Relaxed surfaces of FeTi6C7 (R-3)

Miller indices refer to the conventional cell with roughly a = 8.0 Å, c = 7.4 Å. A slab's termination, or an adsorbate's site, needn't be the most stable one. Unless it was free, the lattice is the bulk crystal's, which may come from another functional.

A (3-2-12) slab (70 C, 10 Fe and 60 Ti atoms), relaxed in r2SCAN:
140
Lattice="6.7873 0 0 -2.7011 18.994 0 0 0 23.3462" pbc="T T F"
C 4.752 0.687 7.343
C 0.681 2.036 7.345
C 3.385 3.387 7.336
C 4.785 7.445 7.343
C 0.681 8.783 7.343
C 3.401 10.184 7.343
C -0.67 11.533 7.345
C 2.034 12.884 7.336
C 3.435 16.942 7.343
C -0.67 18.28 7.343
Ti 2.709 1.349 7.44
Ti 5.424 2.72 7.443
Ti 1.35 4.092 7.439
C -0.679 4.779 7.351
Ti 4.083 5.432 7.446
C 2.013 6.11 7.366
Ti 2.705 8.121 7.438
Ti 1.359 10.846 7.44
Ti 4.074 12.217 7.443
Ti 0 13.589 7.439
C -2.03 14.276 7.351
Ti 2.733 14.929 7.446
C 0.663 15.607 7.366
Ti 1.355 17.618 7.438
Fe -0.001 6.783 7.53
Ti -1.342 9.467 7.461
Fe -1.351 16.28 7.53
Ti -2.693 18.964 7.461
Ti 4.751 0.679 9.54
C 2.716 1.392 9.501
Ti 0.68 2.034 9.536
C 5.398 2.722 9.501
Fe 3.396 3.394 9.547
C 1.392 4.062 9.496
Ti -0.672 4.759 9.543
C 4.077 5.388 9.506
C 2.715 8.136 9.508
C 5.434 9.478 9.549
Ti 3.401 10.176 9.54
C 1.366 10.889 9.501
Ti -0.671 11.531 9.536
C 4.047 12.219 9.501
Fe 2.045 12.891 9.547
C 0.041 13.559 9.496
Ti -2.022 14.256 9.543
C 2.727 14.885 9.506
C 1.365 17.633 9.508
C 4.084 18.975 9.549
Ti 2.039 6.1 9.554
C 0.003 6.796 9.569
Ti 4.765 7.46 9.557
Ti 0.677 8.809 9.556
Ti 0.688 15.597 9.554
C -1.347 16.293 9.569
Ti 3.415 16.957 9.557
Ti -0.674 18.306 9.556
C 3.396 3.405 11.635
C 2.046 12.902 11.635
Fe 0 0 11.673
C 4.78 0.668 11.658
Ti 2.715 1.356 11.66
C 0.686 1.998 11.658
Ti 5.424 2.712 11.651
Ti 1.369 4.065 11.669
C -0.675 4.748 11.673
Ti 4.068 5.431 11.678
C 2.04 6.092 11.711
Ti 0.012 6.785 11.695
C 4.751 7.499 11.688
Ti 2.722 8.141 11.686
C 0.657 8.829 11.688
Fe -1.351 9.497 11.673
C 3.43 10.165 11.658
Ti 1.364 10.853 11.66
C -0.665 11.495 11.658
Ti 4.074 12.209 11.651
Ti 0.018 13.562 11.669
C -2.026 14.245 11.673
Ti 2.717 14.928 11.678
C 0.69 15.589 11.711
Ti -1.338 16.282 11.695
C 3.401 16.996 11.688
Ti 1.371 17.638 11.686
C -0.694 18.326 11.688
C 0.002 0.019 13.797
Ti 4.76 0.688 13.79
C 2.721 1.361 13.838
Ti 0.671 2.037 13.79
C 5.433 2.701 13.777
Ti 3.398 3.397 13.792
C 1.359 4.109 13.84
Ti 6.108 4.738 13.803
Fe 2.041 6.103 13.799
C 0.039 6.775 13.845
Ti 4.757 7.463 13.81
C 2.72 8.105 13.845
Ti 0.685 8.818 13.807
C -1.348 9.516 13.797
Ti 3.409 10.185 13.79
C 1.371 10.858 13.838
Ti -0.679 11.534 13.79
C 4.083 12.198 13.777
Ti 2.047 12.894 13.792
C 0.009 13.606 13.84
Ti 4.758 14.235 13.803
Fe 0.691 15.6 13.799
C -1.312 16.272 13.845
Ti 3.407 16.96 13.81
C 1.37 17.602 13.845
Ti -0.665 18.315 13.807
C 4.045 5.435 13.85
C 2.695 14.932 13.85
Fe 5.437 2.714 15.816
Fe 4.087 12.211 15.816
Ti 6.779 0.03 15.886
Ti 2.731 1.376 15.908
Ti 1.354 4.065 15.9
Ti 4.086 5.404 15.908
Ti 0.012 6.777 15.903
Ti 2.727 8.148 15.906
Ti 5.429 9.527 15.886
Ti 1.381 10.873 15.908
Ti 0.003 13.562 15.9
Ti 2.736 14.901 15.908
Ti -1.338 16.274 15.903
Ti 1.377 17.645 15.906
C 4.756 0.714 16.003
C 0.652 2.052 16.003
C 3.423 3.387 15.98
C -0.671 4.718 15.995
C 2.052 6.11 16.01
C 4.756 7.461 16.001
C 0.685 8.81 16.003
C 3.405 10.211 16.003
C -0.699 11.549 16.003
C 2.073 12.884 15.98
C -2.022 14.215 15.995
C 0.701 15.607 16.01
C 3.406 16.958 16.001
C -0.666 18.307 16.003
